Relaxed structures from a DFT study of these cases:
- the sublimation Ga2(C6H14NO)2(Me)4(s) → Ga2(C6H14NO)2(Me)4(g) (C6H14NO has SMILES CNCC(C)(C)C[O-]); molecular crystal, 2 formula units per primitive cell, hypothetical packing copied from the Al analogue
- the sublimation 1/2 Ga2(C6H14NO)2(Me)4(s) → GaC8H20NO(g) (C6H14NO has SMILES CNCC(C)(C)C[O-]); molecular crystal, 2 formula units per primitive cell, hypothetical packing copied from the Al analogue
- solid Ga2(C6H14NO)2(Me)4 (C6H14NO has SMILES CNCC(C)(C)C[O-]); molecular crystal, 2 formula units per primitive cell, hypothetical packing copied from the Al analogue
- gaseous Ga2(C6H14NO)2(Me)4 (C6H14NO has SMILES CNCC(C)(C)C[O-]); 2 formula units per primitive cell, hypothetical packing copied from the Al analogue
- gaseous GaC8H20NO, the monomer of Ga2(C6H14NO)2(Me)4 (C6H14NO has SMILES CNCC(C)(C)C[O-]); 2 formula units per primitive cell, hypothetical packing copied from the Al analogue

They can include metastable forms, forms that only their symmetry keeps from distorting, and reference structures, such as a clean host or a free molecule. Many lattices were held, and may come from another functional.

The crystal (GaC8H20NO), relaxed in rev-vdW-DF2 with the lattice free:
{"group": "P2_1/c", "cell": {"a": 8.202, "b": 12.124, "c": 11.49, "beta": 111.46}, "sites": [["C", "4e", 0.0613, 0.6249, 0.3983], ["C", "4e", 0.0847, 0.5986, 0.8024], ["C", "4e", 0.1916, 0.177, 0.4321], ["C", "4e", 0.3198, 0.5823, 0.3519], ["C", "4e", 0.3222, 0.506, 0.1478], ["C", "4e", 0.4006, 0.0443, 0.1758], ["C", "4e", 0.4115, 0.5856, 0.2571], ["C", "4e", 0.4149, 0.7032, 0.2088], ["Ga", "4e", 0.0488, 0.0399, 0.382], ["H", "4e", 0.0116, 0.1585, 0.6894], ["H", "4e", 0.0594, 0.5405, 0.4331], ["H", "4e", 0.0695, 0.5919, 0.7035], ["H", "4e", 0.0741, 0.1554, 0.1415], ["H", "4e", 0.1365, 0.6782, 0.4781], ["H", "4e", 0.1389, 0.7027, 0.2711], ["H", "4e", 0.1499, 0.2227, 0.4995], ["H", "4e", 0.176, 0.2321, 0.3526], ["H", "4e", 0.2172, 0.6298, 0.8567], ["H", "4e", 0.2823, 0.7326, 0.1527], ["H", "4e", 0.3161, 0.0038, 0.8828], ["H", "4e", 0.3215, 0.0777, 0.6876], ["H", "4e", 0.3282, 0.0448, 0.2398], ["H", "4e", 0.33, 0.0972, 0.0949], ["H", "4e", 0.3321, 0.1585, 0.4782], ["H", "4e", 0.3979, 0.6307, 0.4363], ["H", "4e", 0.3992, 0.541, 0.6417], ["H", "4e", 0.4069, 0.501, 0.0914], ["H", "4e", 0.4748, 0.7389, 0.787], ["H", "4e", 0.4927, 0.7058, 0.1481], ["N", "4e", 0.1382, 0.6229, 0.3012], ["O", "4e", 0.1522, 0.5375, 0.0673]]}

A free molecule (16 C, 2 Ga, 40 H, 2 N and 2 O atoms), relaxed in rev-vdW-DF2:
62
pbc="F F F"
H 2.022 0.888 2.788
H 2.915 2.267 3.516
H 3.639 1.301 2.205
H 4.045 3.269 0.735
H 3.426 4.352 2.006
H 2.738 4.422 0.363
H -2.022 -0.888 -2.788
H -2.915 -2.267 -3.516
H -3.639 -1.301 -2.205
H -4.045 -3.269 -0.735
H -3.426 -4.352 -2.006
H -2.738 -4.422 -0.363
H 1.257 2.597 -0.468
H 2.682 1.557 -0.212
H -1.257 -2.597 0.468
H -2.682 -1.557 0.212
H -1.04 3.917 3.935
H -2.1 2.555 3.437
H -1.776 3.892 2.305
H 1.04 -3.917 -3.935
H 2.1 -2.555 -3.437
H 1.776 -3.892 -2.305
H 1.194 4.096 2.907
H 0.453 4.067 1.288
H -1.194 -4.096 -2.907
H -0.453 -4.067 -1.288
H -2.274 -0.899 2.413
H -1.449 0.247 3.48
H -0.521 -1.038 2.665
H -2.404 1.625 -0.99
H -1.403 2.978 -0.41
H -2.879 2.523 0.476
H 2.274 0.899 -2.413
H 1.449 -0.247 -3.48
H 0.521 1.038 -2.665
H 2.404 -1.625 0.99
H 1.403 -2.978 0.41
H 2.879 -2.523 -0.476
H 0.176 1.893 3.243
H -0.176 -1.893 -3.243
O 0.924 0.755 0.471
O -0.924 -0.755 -0.471
C 2.695 1.733 2.576
C 3.135 3.743 1.136
C -2.695 -1.733 -2.576
C -3.135 -3.743 -1.136
C 1.733 1.894 0.251
C -1.733 -1.894 -0.251
C 2.099 2.68 1.528
C -2.099 -2.68 -1.528
C -1.333 3.263 3.091
C 1.333 -3.263 -3.091
C 0.874 3.422 2.081
C -0.874 -3.422 -2.081
C -1.348 -0.32 2.541
C -2.022 2.125 -0.088
C 1.348 0.32 -2.541
C 2.022 -2.125 0.088
N -0.198 2.526 2.529
N 0.198 -2.526 -2.529
Ga -0.956 0.833 0.968
Ga 0.956 -0.833 -0.968

A free molecule (16 C, 2 Ga, 40 H, 2 N and 2 O atoms), relaxed in rev-vdW-DF2:
62
pbc="F F F"
H 2.869 2.197 3.582
H 3.603 1.218 2.286
H 1.962 0.843 2.825
H 4.095 3.18 0.834
H 3.472 4.273 2.095
H 2.828 4.367 0.436
H -2.94 -2.27 -3.509
H -3.658 -1.312 -2.189
H -2.051 -0.885 -2.788
H -3.417 -4.362 -2.002
H -2.711 -4.432 -0.367
H -4.032 -3.289 -0.72
H 1.316 2.582 -0.439
H 2.713 1.51 -0.158
H -1.244 -2.593 0.459
H -2.678 -1.564 0.215
H -1.753 3.928 2.243
H -1.061 3.955 3.892
H -2.132 2.608 3.377
H 1.02 -3.874 -3.98
H 2.08 -2.513 -3.48
H 1.775 -3.863 -2.359
H 1.211 4.075 2.934
H 0.509 4.062 1.297
H -1.195 -4.081 -2.925
H -0.441 -4.056 -1.312
H -2.326 -0.862 2.38
H -1.516 0.288 3.455
H -0.58 -1.011 2.672
H -2.317 1.67 -1.062
H -1.361 3.02 -0.402
H -2.874 2.53 0.397
H 2.27 0.92 -2.403
H 1.435 -0.206 -3.483
H 0.516 1.07 -2.644
H 2.422 -1.633 0.958
H 1.393 -2.973 0.399
H 2.86 -2.542 -0.513
H 0.133 1.901 3.25
H -0.197 -1.865 -3.253
O 0.924 0.743 0.481
O -0.929 -0.749 -0.48
C 2.661 1.672 2.635
C 3.188 3.675 1.214
C -2.715 -1.735 -2.571
C -3.123 -3.753 -1.132
C 1.762 1.866 0.287
C -1.73 -1.894 -0.256
C 2.116 2.637 1.575
C -2.1 -2.68 -1.531
C -1.343 3.299 3.046
C 1.321 -3.228 -3.132
C 0.895 3.408 2.099
C -0.873 -3.409 -2.098
C -1.398 -0.288 2.523
C -1.985 2.153 -0.131
C 1.341 0.347 -2.535
C 2.018 -2.129 0.064
N -0.207 2.536 2.521
N 0.188 -2.502 -2.55
Ga -0.962 0.848 0.95
Ga 0.952 -0.826 -0.977

A free molecule (8 C, 1 Ga, 20 H, 1 N and 1 O atoms), relaxed in rev-vdW-DF2:
31
pbc="F F F"
H -1.816 1.552 0.558
H -2.06 0.831 2.19
H -3.258 0.591 0.893
H -3.192 -1.9 0.918
H -2.14 -1.801 2.351
H -1.638 -2.769 0.939
H -1.044 -1.675 -1.197
H -2.603 -0.81 -1.182
H 2.07 0.567 2.401
H 2.674 1.47 0.969
H 2.701 -0.314 0.976
H 0.01 -0.652 2.243
H 0.504 -1.528 0.772
H 1.258 2.67 -2.958
H 2.386 2.705 -1.588
H 0.674 3.172 -1.359
H 1.917 -1.149 -3.034
H 1.523 -1.924 -1.487
H 2.975 -0.897 -1.633
H 0.297 1.4 0.918
O -0.987 0.388 -1.579
C -2.18 0.668 1.105
C -2.144 -1.84 1.249
C -1.532 -0.715 -0.904
C -1.463 -0.607 0.644
C 2.135 0.572 1.298
C -0.004 -0.618 1.134
C 1.349 2.474 -1.879
C 1.924 -1.005 -1.943
N 0.802 0.541 0.673
Ga 0.861 0.604 -1.487
